Relaxed structures from a DFT study of these cases:
- C in place of one Si atom in the top plane of the Si-terminated MnP-type RhSi(011) surface; axes b < a < c
- C in place of one Si atom 1.4 Å below the Si-terminated MnP-type RhSi(011) surface; axes b < a < c
- C in place of one Si atom 2.6 Å below the Si-terminated MnP-type RhSi(011) surface; axes b < a < c
- C in place of one Si atom 4.2 Å below the Si-terminated MnP-type RhSi(011) surface; axes b < a < c

They can include metastable forms, forms that only their symmetry keeps from distorting, and reference structures, such as a clean host or a free molecule. Many lattices were held, and may come from another functional. Learned potentials proposed many of the starting structures, and made any amorphous part.

A slab (1 C, 32 Rh and 31 Si atoms), relaxed in rev-vdW-DF2 with the first 20 atoms held:
64
Lattice="9.0261 0 0 -2.1576 8.7645 0 0 0 23.6" pbc="T T F"
Si 0.008 1.305 5.5
Si 6.682 4.062 5.5
Si 3.442 5.688 5.5
Si 1.09 8.444 5.5
Rh -0.078 3.615 6.226
Rh 4.418 3.594 6.226
Rh -1.174 7.976 6.226
Rh 3.356 7.998 6.226
Rh 2.271 1.739 6.491
Rh 6.801 1.761 6.491
Rh 1.209 6.143 6.491
Rh 5.705 6.121 6.491
Si 4.537 1.292 7.217
Si 2.185 4.05 7.217
Si -1.054 5.675 7.217
Si 5.619 8.432 7.217
Si 1.077 0.468 8.293
Si 7.751 3.225 8.293
Si 4.511 4.85 8.293
Si 2.159 7.607 8.293
Rh 5.502 2.728 9.05
Rh -0.09 7.114 9.042
Rh 1.012 2.769 9.059
Rh 4.434 7.158 9.054
Rh 3.351 0.873 9.273
Rh 7.888 0.921 9.273
Rh 2.296 5.306 9.278
Rh 6.781 5.255 9.259
Si 5.622 0.449 10.034
Si 3.277 3.187 9.984
Si 0.035 4.837 10.02
Si 6.711 7.56 9.965
Si -0.19 2.366 11.113
Si 5.62 3.977 11.11
Si 3.237 6.748 11.121
Si 0.03 8.34 11.111
Rh 2.09 1.901 11.792
Rh 5.522 6.306 11.782
Rh 6.587 1.885 11.87
Rh 0.986 6.266 11.886
Rh 8.946 0.057 11.995
Rh 3.37 4.451 12.002
Rh 4.437 0.031 12.114
Rh 7.849 4.424 12.053
Si 4.361 2.371 12.788
Si 1.113 3.947 12.826
Si -1.257 6.72 12.849
Si 4.575 8.342 12.818
Si 1.02 1.167 13.841
Si 4.561 5.723 13.928
Si 7.091 3.046 14.043
Si 1.312 7.478 14.037
Rh 7.843 0.827 14.668
Rh 3.253 1.197 14.662
Rh 2.332 5.172 14.651
Rh 6.872 5.303 14.729
Rh 4.602 3.489 14.871
Rh -0.92 7.786 14.936
Rh 3.537 7.816 14.854
Rh 0.604 3.192 15.029
C 2.636 3.233 15.119
Si 5.612 1.396 15.306
Si 0.11 5.626 15.303
Si 5.81 7.337 15.441

A slab (1 C, 32 Rh and 31 Si atoms), relaxed in rev-vdW-DF2 with the first 20 atoms held:
64
Lattice="9.0261 0 0 -2.1576 8.7645 0 0 0 23.6" pbc="T T F"
Si 0.008 1.305 5.5
Si 6.682 4.062 5.5
Si 3.442 5.688 5.5
Si 1.09 8.444 5.5
Rh -0.078 3.615 6.226
Rh 4.418 3.594 6.226
Rh -1.174 7.976 6.226
Rh 3.356 7.998 6.226
Rh 2.271 1.739 6.491
Rh 6.801 1.761 6.491
Rh 1.209 6.143 6.491
Rh 5.705 6.121 6.491
Si 4.537 1.292 7.217
Si 2.185 4.05 7.217
Si -1.054 5.675 7.217
Si 5.619 8.432 7.217
Si 1.077 0.468 8.293
Si 7.751 3.225 8.293
Si 4.511 4.85 8.293
Si 2.159 7.607 8.293
Rh 4.456 7.152 9.05
Rh 5.498 2.737 9.052
Rh 1.012 2.774 9.051
Rh -0.09 7.115 9.072
Rh 3.348 0.873 9.256
Rh 7.895 0.93 9.271
Rh 2.303 5.308 9.275
Rh 6.779 5.264 9.277
Si 5.632 0.45 9.991
Si 3.259 3.181 9.998
Si 0.034 4.824 9.999
Si 6.697 7.579 10.001
Si -0.184 2.378 11.134
Si 5.593 4.024 11.098
Si 3.229 6.77 11.098
Si 0 8.419 11.119
Rh 6.561 1.92 11.809
Rh 2.114 1.974 11.782
Rh 0.956 6.296 11.816
Rh 5.497 6.331 11.822
Rh 4.42 0.056 12.012
Rh 8.945 0.101 11.965
Rh 7.85 4.447 12.036
Rh 3.363 4.487 12.01
Si 4.32 2.364 12.751
Si 1.092 3.97 12.75
Si -1.265 6.805 12.773
Si 4.551 8.409 12.769
Si 6.729 3.149 13.938
Si 4.329 5.805 13.94
Si 1.168 7.523 13.939
Rh 3.241 1.054 14.495
Rh 2.044 5.323 14.534
Rh 6.716 5.497 14.526
Rh 7.776 1.004 14.643
C 0.721 1.434 14.82
Rh -0.071 3.47 14.777
Rh 4.472 3.553 14.782
Rh 3.427 7.928 14.78
Rh -1.118 8.115 14.806
Si 2.155 2.967 15.147
Si 5.444 1.455 15.285
Si -0.132 5.859 15.292
Si 5.672 7.457 15.292

A slab (1 C, 32 Rh and 31 Si atoms), relaxed in rev-vdW-DF2 with the first 20 atoms held:
64
Lattice="9.0261 0 0 -2.1576 8.7645 0 0 0 23.6" pbc="T T F"
Si 0.008 1.305 5.5
Si 6.682 4.062 5.5
Si 3.442 5.688 5.5
Si 1.09 8.444 5.5
Rh -0.078 3.615 6.226
Rh 4.418 3.594 6.226
Rh -1.174 7.976 6.226
Rh 3.356 7.998 6.226
Rh 2.271 1.739 6.491
Rh 6.801 1.761 6.491
Rh 1.209 6.143 6.491
Rh 5.705 6.121 6.491
Si 4.537 1.292 7.217
Si 2.185 4.05 7.217
Si -1.054 5.675 7.217
Si 5.619 8.432 7.217
Si 1.077 0.468 8.293
Si 7.751 3.225 8.293
Si 4.511 4.85 8.293
Si 2.159 7.607 8.293
Rh -0.094 7.115 9.044
Rh 4.456 7.161 9.033
Rh 5.496 2.729 9.079
Rh 1.016 2.759 9.074
Rh 3.341 0.877 9.276
Rh 7.898 0.929 9.294
Rh 2.315 5.293 9.29
Rh 6.781 5.26 9.271
Si 5.647 0.454 9.975
Si 3.268 3.179 10.031
Si 0.043 4.815 9.981
Si 6.711 7.587 9.998
Si -0.181 2.354 11.145
Si 5.583 4.011 11.132
Si 3.267 6.761 11.083
Si -0.007 8.371 11.095
Rh 0.973 6.307 11.783
Rh 5.556 6.342 11.779
Rh 2.207 1.896 11.933
Rh 6.526 1.958 11.909
Rh 4.448 0.054 11.989
Rh 7.893 4.419 12.012
Rh 3.342 4.56 11.981
Rh 8.979 0.106 12.069
C 4.069 1.862 12.765
Si -1.225 6.711 12.827
Si 4.577 8.356 12.836
Si 1.132 3.98 12.855
Si 4.563 5.704 13.917
Si 7.169 2.986 14.007
Rh 4.766 3.249 13.978
Si 1.367 7.319 13.954
Si 1.05 1.263 14.06
Rh 3.427 0.912 14.447
Rh 6.877 5.28 14.63
Rh 2.346 5.161 14.662
Rh 7.886 0.788 14.764
Rh -0.886 7.759 14.9
Rh 3.577 7.763 14.875
Rh 0.248 3.377 14.997
Si 5.651 1.362 15.224
Si 2.581 2.923 15.305
Si 0.114 5.692 15.395
Si 5.848 7.286 15.405

A slab (1 C, 32 Rh and 31 Si atoms), relaxed in rev-vdW-DF2 with the first 20 atoms held:
64
Lattice="9.0261 0 0 -2.1576 8.7645 0 0 0 23.6" pbc="T T F"
Si 0.008 1.305 5.5
Si 6.682 4.062 5.5
Si 3.442 5.688 5.5
Si 1.09 8.444 5.5
Rh -0.078 3.615 6.226
Rh 4.418 3.594 6.226
Rh -1.174 7.976 6.226
Rh 3.356 7.998 6.226
Rh 2.271 1.739 6.491
Rh 6.801 1.761 6.491
Rh 1.209 6.143 6.491
Rh 5.705 6.121 6.491
Si 4.537 1.292 7.217
Si 2.185 4.05 7.217
Si -1.054 5.675 7.217
Si 5.619 8.432 7.217
Si 1.077 0.468 8.293
Si 7.751 3.225 8.293
Si 4.511 4.85 8.293
Si 2.159 7.607 8.293
Rh -0.097 7.117 9.043
Rh 4.455 7.145 9.04
Rh 1.039 2.765 9.063
Rh 5.511 2.81 9.203
Rh 3.359 0.889 9.278
Rh 7.879 0.942 9.261
Rh 6.79 5.237 9.323
Rh 2.311 5.31 9.29
Si 5.632 0.447 9.981
Si 3.285 3.207 10.038
Si 0.071 4.821 9.969
Si 6.681 7.568 9.971
C 5.933 4.106 10.949
Si -0.228 2.369 11.089
Si 3.214 6.729 11.101
Si -0.029 8.395 11.087
Rh 5.499 6.16 11.712
Rh 2.011 1.915 11.812
Rh 6.479 2.009 11.751
Rh 0.9 6.306 11.795
Rh 7.753 4.449 11.914
Rh 4.403 0.051 11.988
Rh 8.885 0.052 11.981
Rh 3.227 4.461 12.033
Si 4.298 2.408 12.7
Si 4.506 8.368 12.711
Si 1.024 4.01 12.789
Si -1.324 6.738 12.77
Si 0.89 1.419 13.947
Si 6.769 3.126 13.928
Si 4.327 5.79 13.878
Si 1.144 7.501 13.942
Rh 7.658 0.934 14.502
Rh 3.236 1.063 14.493
Rh 6.675 5.428 14.53
Rh 2.06 5.33 14.588
Rh 4.483 3.559 14.73
Rh 3.382 7.892 14.728
Rh -0.048 3.513 14.821
Rh -1.115 7.927 14.788
Si 5.457 1.446 15.251
Si 2.232 3.062 15.306
Si -0.139 5.833 15.34
Si 5.639 7.441 15.278
